Relaxed structures from a DFT study of B on C's site at the C core of the basal 90° Shockley partial in SiC (P63mc)

They can include metastable forms and reference structures, such as a clean host or a free molecule. Learned potentials proposed many of the starting structures, and made any amorphous part.

The defect in the dipole's cell (BC447Si448, charge +1), relaxed in r2SCAN:
896
Lattice="19.5304 -20.1947 -1.4829 17.7455 20.1947 1.5496 0 0 12.3107" pbc="T T T"
Si 5.324 -2.27 -0.087
C 19.102 -17.97 -0.035
Si 20.895 -17.342 -0.035
C 15.689 -15.426 -0.015
C 20.982 -15.449 -0.012
Si 17.461 -14.802 -0.009
Si 22.771 -14.82 -0.006
C 17.499 -12.909 0.012
C 22.813 -12.917 0.02
Si 15.736 -12.278 0.014
Si 21.039 -12.283 0.019
Si 26.388 -12.307 0.042
C 10.43 -10.42 0.027
C 15.737 -10.399 0.033
C 21.052 -10.389 0.039
C 26.399 -10.392 0.049
Si 13.964 -9.785 0.035
Si 19.272 -9.759 0.04
Si 24.619 -9.743 0.047
C 8.65 -7.957 0.012
Si 10.425 -7.373 0.046
C 31.814 -5.316 0.027
Si 6.933 -4.879 -0.013
Si 28.18 -4.573 0.035
C 7.001 -3.009 -0.047
C 33.738 -2.811 -0.007
C 28.17 -2.6 0.001
Si 31.968 -2.149 -0.023
C 13.943 -7.905 0.054
C 19.251 -7.863 0.06
C 24.616 -7.828 0.063
C 29.974 -7.823 0.05
Si 15.698 -7.263 0.061
Si 21.022 -7.229 0.065
Si 26.4 -7.174 0.065
C 10.421 -5.525 0.075
C 15.646 -5.378 0.086
C 20.968 -5.338 0.087
C 26.384 -5.254 0.08
Si 12.146 -4.832 0.088
Si 17.394 -4.729 0.09
Si 22.738 -4.691 0.094
C 12.093 -2.941 0.134
C 17.277 -2.836 0.113
C 22.619 -2.798 0.124
Si 15.483 -2.223 0.122
Si 20.793 -2.187 0.118
Si 26.224 -2.074 0.132
C 15.241 -0.337 0.142
C 20.573 -0.303 0.137
Si 18.767 0.323 0.125
Si 10.333 -2.427 0.159
Si 13.414 0.276 0.188
Si 24.046 0.37 0.194
C 25.84 -0.22 0.3
C 9.869 -0.582 0.435
C 8.3 -0.574 1.062
C 29.622 -0.195 1.302
C 2.917 -0.318 1.419
Si 4.724 0.3 1.385
Si 31.411 0.385 1.425
C 4.926 2.187 1.43
Si 6.758 2.779 1.44
Si 18.242 -17.332 1.507
C 23.653 -15.466 1.529
C 18.327 -15.441 1.526
Si 14.832 -14.779 1.528
Si 20.107 -14.809 1.531
C 14.857 -12.896 1.549
Si 7.77 -7.361 1.547
C 7.784 -5.504 1.535
C 4.432 -2.879 1.46
C 31 -2.758 1.53
Si 7.89 -2.409 1.462
Si 2.707 -2.216 1.458
Si 34.669 -2.185 1.526
Si 29.209 -2.05 1.5
C 34.88 -0.292 1.489
Si 36.68 0.334 1.501
C 31.586 2.274 1.498
Si 33.359 2.881 1.511
Si 28.165 3.019 1.525
C 6.815 4.681 1.487
C 28.178 4.867 1.541
Si 29.948 5.448 1.539
C 12.206 9.779 1.548
Si 10.43 10.442 1.541
C 15.801 12.31 1.53
C 21.099 12.281 1.538
Si 17.585 12.931 1.529
Si 22.87 12.879 1.541
Si 12.243 12.977 1.527
C 17.646 14.825 1.508
C 22.906 14.757 1.519
Si 14.1 15.486 1.504
Si 19.435 15.451 1.505
C 19.556 17.35 1.474
Si 17.809 17.996 1.472
C 20.15 -12.912 1.553
C 25.487 -12.94 1.572
Si 13.092 -12.276 1.552
Si 18.382 -12.282 1.555
Si 23.71 -12.289 1.564
C 13.089 -10.41 1.57
C 18.389 -10.394 1.575
C 23.725 -10.386 1.582
Si 11.315 -9.815 1.57
Si 16.614 -9.767 1.576
Si 21.941 -9.751 1.582
Si 27.292 -9.741 1.591
C 11.306 -7.953 1.584
C 16.589 -7.877 1.597
C 21.928 -7.849 1.601
C 27.297 -7.815 1.6
Si 13.057 -7.305 1.596
Si 18.353 -7.243 1.602
Si 23.707 -7.207 1.606
Si 29.08 -7.167 1.588
C 13.023 -5.429 1.623
C 18.296 -5.355 1.624
C 23.665 -5.308 1.626
C 29.093 -5.234 1.576
Si 9.547 -4.929 1.609
Si 14.756 -4.757 1.629
Si 20.054 -4.713 1.63
Si 30.925 -4.658 1.563
Si 25.445 -4.643 1.63
C 10.502 2.082 1.635
C 15.933 2.201 1.643
C 21.247 2.229 1.644
C 26.429 2.389 1.638
Si 12.302 2.771 1.638
Si 17.7 2.837 1.636
Si 22.986 2.876 1.645
C 12.233 4.671 1.598
C 17.612 4.725 1.609
C 22.919 4.76 1.611
Si 8.624 5.291 1.555
Si 14.02 5.333 1.599
Si 19.378 5.365 1.606
Si 24.663 5.429 1.597
C 8.635 7.221 1.55
C 13.99 7.239 1.576
C 19.338 7.258 1.584
C 24.642 7.3 1.579
C 29.954 7.317 1.56
Si 12.204 7.867 1.566
Si 17.558 7.88 1.578
Si 22.868 7.892 1.581
Si 28.18 7.917 1.564
C 17.55 9.771 1.557
C 22.856 9.765 1.565
Si 15.777 10.408 1.55
Si 21.088 10.394 1.558
Si 26.398 10.373 1.57
C 9.561 -3.091 1.672
C 14.654 -2.862 1.66
C 19.933 -2.82 1.653
C 25.351 -2.745 1.668
Si 12.873 -2.267 1.681
Si 18.126 -2.202 1.653
Si 23.486 -2.156 1.668
C 17.913 -0.317 1.664
C 23.217 -0.278 1.719
Si 16.1 0.308 1.675
Si 21.417 0.339 1.679
C 12.565 -0.382 1.753
Si 10.701 0.186 1.876
Si 26.622 0.544 1.882
Si 7.468 0.213 2.75
Si 28.832 0.547 2.806
C 5.61 -0.36 2.878
C 19.102 -17.969 3.044
Si 20.896 -17.342 3.043
C 7.009 -2.982 3.008
Si 5.329 -2.258 2.984
C 32.238 -0.263 2.978
Si 2.063 0.324 2.966
Si 34.036 0.349 3.023
C 7.678 2.107 2.956
C 2.236 2.215 2.983
C 34.205 2.238 3.048
C 29.008 2.393 3.042
Si 4.045 2.835 2.978
Si 30.766 2.942 3.044
Si 5.924 5.342 3.03
C 14.977 14.842 3.046
C 20.288 14.806 3.05
Si 16.779 15.465 3.043
C 16.897 17.364 3.017
C 15.689 -15.426 3.063
C 20.982 -15.449 3.066
Si 17.461 -14.801 3.068
Si 22.771 -14.82 3.071
C 17.499 -12.908 3.09
C 22.813 -12.917 3.097
Si 15.736 -12.278 3.092
Si 21.039 -12.283 3.097
Si 26.388 -12.305 3.118
C 10.429 -10.42 3.105
C 15.737 -10.399 3.111
C 21.052 -10.389 3.116
C 26.399 -10.391 3.126
Si 13.964 -9.784 3.112
Si 19.272 -9.759 3.118
Si 24.619 -9.742 3.125
C 8.65 -7.956 3.091
C 13.944 -7.904 3.131
C 19.251 -7.863 3.137
C 24.616 -7.827 3.141
C 29.974 -7.822 3.128
Si 10.423 -7.364 3.121
Si 15.699 -7.262 3.139
Si 21.023 -7.229 3.143
Si 26.399 -7.174 3.142
C 10.415 -5.511 3.146
C 31.814 -5.316 3.105
Si 6.935 -4.86 3.056
Si 28.18 -4.573 3.113
C 33.738 -2.811 3.072
C 28.169 -2.6 3.078
Si 31.968 -2.15 3.055
Si 9.541 2.697 3.129
C 9.525 4.627 3.111
C 14.933 4.71 3.144
C 20.274 4.737 3.15
C 25.544 4.831 3.136
C 30.812 4.815 3.072
Si 11.32 5.3 3.127
Si 16.709 5.354 3.142
Si 22.029 5.381 3.145
Si 27.3 5.463 3.091
C 11.309 7.221 3.107
C 16.67 7.252 3.12
C 21.995 7.267 3.123
C 27.294 7.324 3.101
Si 9.53 7.87 3.09
Si 14.885 7.874 3.112
Si 20.219 7.882 3.12
Si 25.519 7.909 3.115
C 9.537 9.791 3.08
C 14.882 9.773 3.092
C 20.207 9.767 3.1
C 25.511 9.77 3.11
Si 13.105 10.418 3.085
Si 18.438 10.403 3.093
Si 23.738 10.382 3.102
C 13.127 12.33 3.069
C 18.458 12.299 3.072
C 23.74 12.256 3.085
Si 14.921 12.945 3.066
Si 20.233 12.916 3.072
Si 22.067 15.415 3.05
C 15.647 -5.377 3.163
C 20.968 -5.338 3.164
C 26.384 -5.254 3.157
Si 12.143 -4.825 3.164
Si 17.395 -4.729 3.167
Si 22.738 -4.691 3.172
C 12.085 -2.937 3.209
C 17.278 -2.836 3.191
C 22.62 -2.798 3.201
Si 10.324 -2.413 3.238
Si 15.484 -2.221 3.2
Si 20.793 -2.187 3.195
Si 26.224 -2.074 3.209
C 15.249 -0.335 3.223
C 20.573 -0.303 3.213
Si 18.768 0.323 3.202
C 13.241 2.17 3.189
C 18.602 2.215 3.179
C 23.865 2.26 3.19
Si 15.019 2.819 3.177
Si 20.356 2.851 3.178
Si 25.569 2.969 3.175
Si 13.425 0.279 3.265
Si 24.045 0.37 3.272
C 25.84 -0.22 3.378
C 9.884 -0.576 3.527
C 8.305 -0.559 4.164
C 29.621 -0.195 4.38
Si 4.752 0.299 4.447
C 4.44 -2.874 4.537
Si 7.89 -2.393 4.529
Si 2.713 -2.214 4.535
C 2.931 -0.316 4.493
Si 31.411 0.385 4.502
C 4.935 2.188 4.505
Si 6.77 2.781 4.507
C 18.004 19.892 4.524
Si 18.242 -17.331 4.584
C 23.655 -15.464 4.605
C 18.327 -15.441 4.604
Si 14.832 -14.778 4.605
Si 20.107 -14.809 4.608
C 14.857 -12.896 4.627
C 20.151 -12.911 4.631
C 25.485 -12.933 4.648
Si 13.091 -12.276 4.629
Si 18.382 -12.282 4.633
Si 23.709 -12.286 4.641
C 13.089 -10.409 4.647
Si 11.314 -9.812 4.646
Si 7.768 -7.354 4.623
C 7.782 -5.495 4.609
Si 30.925 -4.658 4.641
C 31 -2.758 4.607
Si 34.67 -2.185 4.605
Si 29.209 -2.05 4.577
C 34.881 -0.292 4.568
Si 36.682 0.334 4.581
C 31.586 2.274 4.575
Si 33.359 2.881 4.589
Si 28.165 3.019 4.603
C 6.816 4.684 4.564
C 28.178 4.867 4.619
Si 8.625 5.295 4.631
Si 29.947 5.448 4.617
C 8.635 7.223 4.628
C 29.954 7.317 4.637
Si 12.205 7.868 4.644
Si 28.179 7.916 4.642
C 12.207 9.78 4.626
C 17.55 9.771 4.635
C 22.856 9.765 4.644
Si 10.43 10.443 4.618
Si 15.777 10.408 4.628
Si 21.088 10.395 4.636
Si 26.398 10.374 4.648
C 15.801 12.31 4.608
C 21.1 12.283 4.615
Si 17.584 12.931 4.607
Si 22.871 12.883 4.618
Si 12.243 12.977 4.605
C 17.645 14.825 4.586
C 22.909 14.762 4.597
Si 14.1 15.486 4.582
Si 19.434 15.45 4.584
C 19.555 17.349 4.554
Si 17.809 17.995 4.552
C 18.389 -10.394 4.652
C 23.724 -10.384 4.659
Si 16.614 -9.767 4.654
Si 21.941 -9.751 4.66
Si 27.291 -9.741 4.669
C 11.304 -7.949 4.659
C 16.59 -7.877 4.674
C 21.928 -7.848 4.678
C 27.296 -7.815 4.677
Si 13.057 -7.304 4.672
Si 18.353 -7.243 4.679
Si 23.707 -7.206 4.683
Si 29.08 -7.167 4.666
C 13.022 -5.428 4.698
C 18.297 -5.356 4.701
C 23.665 -5.308 4.704
C 29.093 -5.234 4.654
Si 9.545 -4.922 4.685
Si 14.756 -4.756 4.706
Si 20.055 -4.713 4.707
Si 25.445 -4.643 4.708
C 9.557 -3.087 4.749
C 14.653 -2.861 4.736
C 19.935 -2.82 4.731
C 25.35 -2.745 4.745
Si 18.128 -2.202 4.73
Si 23.486 -2.156 4.745
C 17.919 -0.317 4.742
C 10.508 2.088 4.716
C 15.936 2.202 4.721
C 21.246 2.229 4.722
C 26.429 2.389 4.716
Si 12.306 2.774 4.716
Si 17.701 2.838 4.714
Si 22.985 2.876 4.722
C 12.236 4.674 4.676
C 17.613 4.726 4.686
C 22.919 4.76 4.688
Si 14.021 5.334 4.677
Si 19.379 5.365 4.684
Si 24.662 5.429 4.674
C 13.991 7.241 4.654
C 19.338 7.258 4.662
C 24.642 7.3 4.657
Si 17.558 7.88 4.656
Si 22.868 7.892 4.659
Si 12.872 -2.265 4.755
C 12.574 -0.379 4.831
C 23.216 -0.278 4.797
Si 16.109 0.309 4.751
Si 21.416 0.338 4.757
Si 10.713 0.195 4.957
Si 26.622 0.544 4.96
Si 7.485 0.227 5.806
Si 28.832 0.547 5.883
C 5.624 -0.353 5.956
Si 2.076 0.325 6.04
C 7.682 2.12 6.034
C 19.103 -17.969 6.12
Si 20.897 -17.341 6.119
C 15.689 -15.426 6.14
C 20.983 -15.448 6.143
Si 17.461 -14.801 6.146
Si 22.772 -14.819 6.148
Si 6.938 -4.852 6.133
C 7.017 -2.972 6.087
C 33.738 -2.811 6.149
Si 5.337 -2.251 6.061
Si 31.968 -2.149 6.133
C 32.238 -0.263 6.055
Si 34.035 0.349 6.1
C 2.24 2.216 6.06
C 34.205 2.239 6.126
C 29.007 2.393 6.12
Si 4.049 2.836 6.051
Si 30.766 2.942 6.122
C 30.812 4.815 6.15
Si 5.923 5.352 6.101
C 13.128 12.33 6.147
C 18.459 12.3 6.15
Si 14.921 12.945 6.144
Si 20.235 12.917 6.15
C 14.978 14.842 6.124
C 20.291 14.808 6.128
Si 22.071 15.42 6.127
Si 16.78 15.465 6.121
C 16.899 17.364 6.097
C 17.499 -12.908 6.168
C 22.814 -12.916 6.175
Si 15.736 -12.278 6.169
Si 21.04 -12.283 6.174
Si 26.387 -12.304 6.196
C 10.429 -10.419 6.181
C 15.737 -10.399 6.188
C 21.052 -10.389 6.194
C 26.399 -10.39 6.204
Si 13.965 -9.784 6.189
Si 19.272 -9.759 6.195
Si 24.618 -9.742 6.203
C 8.649 -7.953 6.167
C 13.944 -7.905 6.207
C 19.251 -7.863 6.215
C 24.616 -7.827 6.219
C 29.974 -7.822 6.206
Si 10.423 -7.363 6.196
Si 15.699 -7.263 6.215
Si 21.022 -7.229 6.221
Si 26.399 -7.173 6.22
C 10.415 -5.511 6.22
C 15.648 -5.378 6.239
C 20.968 -5.338 6.242
C 26.384 -5.254 6.235
C 31.814 -5.316 6.183
Si 12.143 -4.827 6.24
Si 17.396 -4.729 6.244
Si 22.738 -4.691 6.249
Si 28.18 -4.573 6.191
C 28.169 -2.6 6.156
Si 9.545 2.703 6.205
C 9.527 4.632 6.189
C 14.935 4.711 6.222
C 20.274 4.737 6.228
C 25.544 4.83 6.214
Si 11.321 5.303 6.204
Si 16.71 5.355 6.22
Si 22.029 5.381 6.223
Si 27.299 5.463 6.169
C 11.31 7.224 6.184
C 16.671 7.253 6.197
C 21.995 7.267 6.201
C 27.294 7.324 6.179
Si 9.531 7.873 6.167
Si 14.885 7.875 6.19
Si 20.219 7.883 6.197
Si 25.519 7.909 6.192
C 9.537 9.793 6.158
C 14.882 9.774 6.17
C 20.207 9.768 6.178
C 25.511 9.771 6.187
Si 13.106 10.419 6.163
Si 18.438 10.403 6.171
Si 23.738 10.383 6.18
C 23.74 12.259 6.163
C 12.086 -2.938 6.284
C 17.28 -2.836 6.267
C 22.62 -2.798 6.279
Si 10.324 -2.416 6.314
Si 15.488 -2.222 6.274
Si 20.793 -2.187 6.273
Si 26.224 -2.074 6.287
C 15.259 -0.335 6.297
C 20.573 -0.303 6.292
Si 13.442 0.279 6.335
Si 18.769 0.323 6.281
Si 24.045 0.369 6.35
C 13.246 2.171 6.267
C 18.603 2.215 6.257
C 23.865 2.26 6.268
Si 15.022 2.821 6.255
Si 20.356 2.851 6.256
Si 25.568 2.969 6.253
C 25.84 -0.22 6.455
C 9.87 -0.576 6.615
C 8.321 -0.548 7.232
C 29.621 -0.195 7.458
Si 4.77 0.307 7.521
C 4.453 -2.867 7.62
Si 7.897 -2.379 7.612
Si 2.72 -2.212 7.616
C 2.944 -0.315 7.575
C 34.881 -0.291 7.644
Si 31.411 0.386 7.58
C 4.939 2.196 7.582
Si 6.766 2.813 7.569
C 6.814 4.704 7.635
C 19.562 17.352 7.633
Si 17.814 17.996 7.63
C 18.012 19.892 7.602
Si 18.242 -17.332 7.661
C 23.655 -15.464 7.683
C 18.328 -15.441 7.681
Si 14.832 -14.779 7.683
Si 20.107 -14.809 7.686
C 14.857 -12.896 7.705
C 20.151 -12.911 7.709
C 25.487 -12.936 7.728
Si 13.092 -12.276 7.707
Si 18.382 -12.282 7.71
Si 23.709 -12.287 7.72
C 13.089 -10.41 7.724
C 18.389 -10.394 7.73
C 23.724 -10.384 7.737
Si 11.315 -9.814 7.722
Si 16.614 -9.767 7.731
Si 21.941 -9.751 7.737
Si 27.291 -9.741 7.747
C 11.305 -7.952 7.733
Si 7.768 -7.355 7.7
Si 13.058 -7.308 7.747
Si 29.08 -7.167 7.744
C 7.783 -5.494 7.686
C 29.093 -5.234 7.731
Si 30.925 -4.658 7.718
C 31 -2.758 7.685
Si 34.67 -2.185 7.681
Si 29.209 -2.05 7.655
Si 36.682 0.335 7.656
C 31.586 2.274 7.653
Si 33.359 2.881 7.666
Si 28.165 3.019 7.68
C 28.178 4.867 7.696
Si 8.626 5.303 7.706
Si 29.947 5.448 7.694
C 8.636 7.228 7.705
C 13.992 7.242 7.732
C 19.338 7.258 7.739
C 24.642 7.3 7.735
C 29.954 7.318 7.715
Si 12.205 7.87 7.721
Si 17.559 7.88 7.734
Si 22.868 7.893 7.736
Si 28.179 7.917 7.719
C 12.207 9.781 7.704
C 17.551 9.772 7.713
C 22.856 9.766 7.721
Si 10.43 10.443 7.696
Si 15.777 10.409 7.706
Si 21.089 10.396 7.714
Si 26.398 10.376 7.725
C 15.801 12.311 7.686
C 21.102 12.285 7.693
Si 17.586 12.932 7.685
Si 22.873 12.886 7.696
Si 12.243 12.977 7.683
C 17.648 14.826 7.664
C 22.912 14.767 7.675
Si 14.1 15.486 7.659
Si 19.438 15.452 7.662
C 16.589 -7.877 7.752
C 21.928 -7.848 7.756
C 27.296 -7.815 7.755
Si 18.353 -7.244 7.757
Si 23.707 -7.206 7.761
C 13.026 -5.434 7.771
C 18.296 -5.356 7.779
C 23.665 -5.308 7.782
Si 9.546 -4.928 7.76
Si 14.759 -4.759 7.781
Si 20.055 -4.713 7.785
Si 25.445 -4.643 7.785
C 9.56 -3.094 7.825
C 14.659 -2.864 7.81
C 19.934 -2.821 7.809
C 25.35 -2.745 7.823
Si 12.881 -2.273 7.828
Si 18.127 -2.203 7.808
Si 23.486 -2.156 7.823
C 17.917 -0.317 7.822
Si 16.107 0.308 7.83
Si 21.417 0.338 7.835
C 10.514 2.088 7.794
C 15.936 2.201 7.8
C 21.247 2.229 7.8
C 26.429 2.389 7.793
Si 12.31 2.779 7.792
Si 17.701 2.838 7.792
Si 22.986 2.876 7.8
C 12.237 4.677 7.753
C 17.613 4.726 7.764
C 22.919 4.76 7.766
Si 14.023 5.336 7.754
Si 19.379 5.365 7.762
Si 24.662 5.429 7.752
C 12.596 -0.384 7.892
C 23.216 -0.278 7.875
Si 10.762 0.194 8.023
Si 26.622 0.544 8.037
Si 7.488 0.337 8.862
Si 28.832 0.547 8.961
C 5.645 -0.342 9.051
C 32.238 -0.263 9.132
Si 2.07 0.326 9.115
C 2.24 2.217 9.136
C 7.678 2.185 9.099
Si 4.048 2.837 9.129
C 19.102 -17.969 9.197
Si 20.896 -17.341 9.197
C 15.689 -15.426 9.218
C 20.982 -15.449 9.221
Si 17.461 -14.802 9.224
Si 22.772 -14.82 9.226
C 17.499 -12.909 9.245
Si 15.736 -12.278 9.247
C 8.65 -7.956 9.244
Si 6.949 -4.854 9.214
C 7.035 -2.957 9.177
C 33.738 -2.811 9.226
C 28.169 -2.6 9.234
Si 5.349 -2.242 9.151
Si 31.968 -2.149 9.21
Si 34.035 0.349 9.177
C 34.205 2.239 9.203
C 29.008 2.393 9.197
Si 30.766 2.942 9.2
C 30.812 4.815 9.227
Si 5.924 5.349 9.182
Si 27.299 5.464 9.246
Si 9.531 7.874 9.246
C 9.537 9.793 9.236
C 14.882 9.773 9.248
Si 13.105 10.419 9.241
Si 18.439 10.404 9.249
C 13.128 12.33 9.224
C 18.46 12.301 9.227
C 23.741 12.26 9.24
Si 14.921 12.946 9.221
Si 20.237 12.919 9.227
C 14.978 14.842 9.202
C 20.296 14.811 9.206
Si 22.076 15.425 9.206
Si 16.78 15.466 9.198
C 16.898 17.364 9.173
C 22.814 -12.917 9.253
Si 21.039 -12.283 9.252
Si 26.387 -12.306 9.275
C 10.429 -10.419 9.259
C 15.737 -10.399 9.266
C 21.052 -10.389 9.272
C 26.399 -10.391 9.283
Si 13.964 -9.784 9.267
Si 19.272 -9.759 9.273
Si 24.618 -9.742 9.28
C 13.943 -7.905 9.286
C 19.251 -7.863 9.293
C 24.616 -7.827 9.296
C 29.974 -7.822 9.283
Si 10.425 -7.37 9.272
Si 15.698 -7.263 9.293
Si 21.022 -7.229 9.298
Si 26.399 -7.174 9.298
C 10.421 -5.521 9.294
C 15.647 -5.378 9.317
C 20.968 -5.338 9.32
C 26.384 -5.254 9.313
C 31.814 -5.316 9.26
Si 12.153 -4.84 9.315
Si 17.395 -4.73 9.322
Si 22.738 -4.691 9.327
Si 28.18 -4.573 9.269
C 17.278 -2.836 9.346
C 13.242 2.168 9.345
C 18.603 2.215 9.335
C 23.865 2.26 9.345
Si 9.549 2.721 9.276
Si 15.021 2.819 9.333
Si 20.356 2.851 9.333
Si 25.569 2.969 9.33
C 9.53 4.641 9.264
C 14.933 4.71 9.3
C 20.274 4.737 9.306
C 25.544 4.831 9.292
Si 11.323 5.307 9.281
Si 16.71 5.354 9.298
Si 22.029 5.381 9.301
C 11.311 7.226 9.262
C 16.67 7.252 9.275
C 21.995 7.267 9.279
C 27.294 7.324 9.256
Si 14.885 7.875 9.268
Si 20.219 7.883 9.275
Si 25.519 7.909 9.269
C 20.208 9.768 9.256
C 25.511 9.771 9.264
Si 23.738 10.384 9.257
C 12.107 -2.96 9.356
C 22.619 -2.798 9.357
Si 10.352 -2.456 9.387
Si 15.485 -2.224 9.353
Si 20.793 -2.187 9.351
Si 26.224 -2.074 9.365
C 15.25 -0.338 9.379
C 20.573 -0.303 9.37
Si 13.428 0.278 9.414
Si 18.768 0.323 9.359
Si 24.045 0.37 9.428
C 25.84 -0.22 9.533
C 9.956 -0.623 9.586
B 8.507 -0.59 10.276
C 29.621 -0.195 10.535
C 2.927 -0.316 10.645
Si 4.739 0.307 10.602
Si 18.242 -17.332 10.739
C 4.442 -2.872 10.69
Si 2.712 -2.213 10.689
Si 29.209 -2.05 10.733
C 34.881 -0.291 10.721
Si 36.681 0.334 10.733
Si 31.411 0.386 10.657
C 4.932 2.192 10.661
C 31.586 2.274 10.731
Si 6.761 2.797 10.662
Si 33.359 2.881 10.744
C 6.815 4.692 10.722
C 17.647 14.826 10.741
Si 14.1 15.486 10.737
Si 19.437 15.452 10.738
C 19.559 17.351 10.708
Si 17.812 17.996 10.706
C 18.009 19.893 10.676
C 23.654 -15.466 10.762
C 18.328 -15.441 10.759
Si 14.832 -14.779 10.761
Si 20.107 -14.809 10.763
C 14.857 -12.896 10.782
C 20.151 -12.912 10.786
C 25.486 -12.938 10.807
Si 13.092 -12.276 10.784
Si 18.382 -12.283 10.788
Si 23.71 -12.288 10.798
C 13.089 -10.41 10.802
C 18.389 -10.394 10.808
C 23.725 -10.385 10.815
Si 11.315 -9.814 10.801
Si 16.614 -9.767 10.809
Si 21.941 -9.751 10.815
Si 27.291 -9.742 10.825
C 11.304 -7.952 10.814
C 16.589 -7.877 10.83
C 21.928 -7.849 10.834
C 27.297 -7.816 10.833
Si 7.77 -7.36 10.778
Si 13.057 -7.308 10.828
Si 18.353 -7.244 10.835
Si 23.707 -7.207 10.839
Si 29.08 -7.167 10.821
C 7.788 -5.5 10.767
C 29.093 -5.234 10.809
Si 9.562 -4.952 10.844
Si 30.925 -4.658 10.796
C 31 -2.758 10.762
Si 7.921 -2.459 10.76
Si 34.67 -2.185 10.759
Si 28.165 3.019 10.758
C 12.233 4.672 10.83
C 17.612 4.726 10.842
C 22.919 4.76 10.844
C 28.178 4.867 10.774
Si 8.625 5.298 10.787
Si 14.02 5.333 10.832
Si 19.378 5.365 10.839
Si 24.663 5.429 10.83
Si 29.948 5.448 10.772
C 8.635 7.225 10.784
C 13.99 7.24 10.809
C 19.338 7.258 10.817
C 24.642 7.3 10.812
C 29.954 7.317 10.792
Si 12.204 7.868 10.8
Si 17.558 7.88 10.811
Si 22.868 7.892 10.814
Si 28.18 7.917 10.797
C 12.206 9.78 10.782
C 17.551 9.771 10.791
C 22.857 9.766 10.798
Si 10.43 10.443 10.775
Si 15.777 10.408 10.784
Si 21.09 10.397 10.791
Si 26.398 10.374 10.802
C 15.801 12.311 10.763
C 21.103 12.286 10.771
Si 17.586 12.932 10.762
Si 22.876 12.887 10.774
Si 12.243 12.977 10.761
C 22.919 14.771 10.753
C 13.024 -5.434 10.855
C 18.295 -5.356 10.857
C 23.665 -5.308 10.86
Si 14.757 -4.76 10.861
Si 20.054 -4.713 10.863
Si 25.445 -4.643 10.863
C 9.597 -3.13 10.909
C 14.656 -2.864 10.891
C 19.933 -2.82 10.887
C 25.35 -2.745 10.901
Si 12.874 -2.281 10.907
Si 18.126 -2.203 10.886
Si 23.486 -2.156 10.901
C 17.915 -0.317 10.899
Si 16.103 0.308 10.909
Si 21.417 0.338 10.913
C 10.497 2.081 10.863
C 15.935 2.2 10.877
C 21.247 2.229 10.877
C 26.429 2.389 10.871
Si 12.303 2.772 10.869
Si 17.7 2.837 10.87
Si 22.986 2.876 10.878
C 12.558 -0.391 10.976
C 23.217 -0.278 10.953
Si 10.687 0.192 11.107
Si 26.622 0.544 11.115
Si 7.363 0.226 12.039
Si 28.832 0.547 12.039
C 5.573 -0.365 12.127
C 32.238 -0.263 12.21
Si 2.064 0.324 12.195
C 7.662 2.107 12.187
C 2.237 2.215 12.215
Si 4.045 2.836 12.21
C 16.898 17.364 12.249
Si 34.035 0.349 12.255
C 34.205 2.239 12.281
C 29.008 2.393 12.275
Si 30.766 2.942 12.277
C 9.521 4.623 12.342
C 30.812 4.815 12.305
Si 5.924 5.345 12.263
Si 27.3 5.464 12.324
C 11.308 7.22 12.339
C 27.294 7.324 12.334
Si 9.53 7.871 12.324
Si 14.884 7.874 12.346
Si 25.519 7.909 12.347
C 9.537 9.791 12.314
C 14.882 9.773 12.325
C 20.207 9.767 12.333
C 25.511 9.77 12.342
Si 13.105 10.419 12.318
Si 18.438 10.403 12.326
Si 23.738 10.382 12.335
C 13.128 12.33 12.302
C 18.459 12.3 12.305
C 23.741 12.257 12.318
Si 14.921 12.945 12.299
Si 20.235 12.917 12.305
C 14.978 14.842 12.279
C 20.293 14.809 12.282
Si 22.072 15.42 12.282
Si 16.779 15.466 12.276
C 13.237 2.167 12.421
C 18.602 2.215 12.413
C 23.865 2.26 12.423
Si 9.537 2.693 12.362
Si 15.018 2.818 12.41
Si 20.356 2.851 12.411
Si 25.569 2.969 12.408
C 14.932 4.708 12.377
C 20.274 4.737 12.383
C 25.544 4.831 12.369
Si 11.318 5.298 12.36
Si 16.709 5.353 12.375
Si 22.029 5.381 12.378
C 16.67 7.251 12.353
C 21.995 7.267 12.356
Si 20.219 7.883 12.352
C 18.005 19.892 13.754
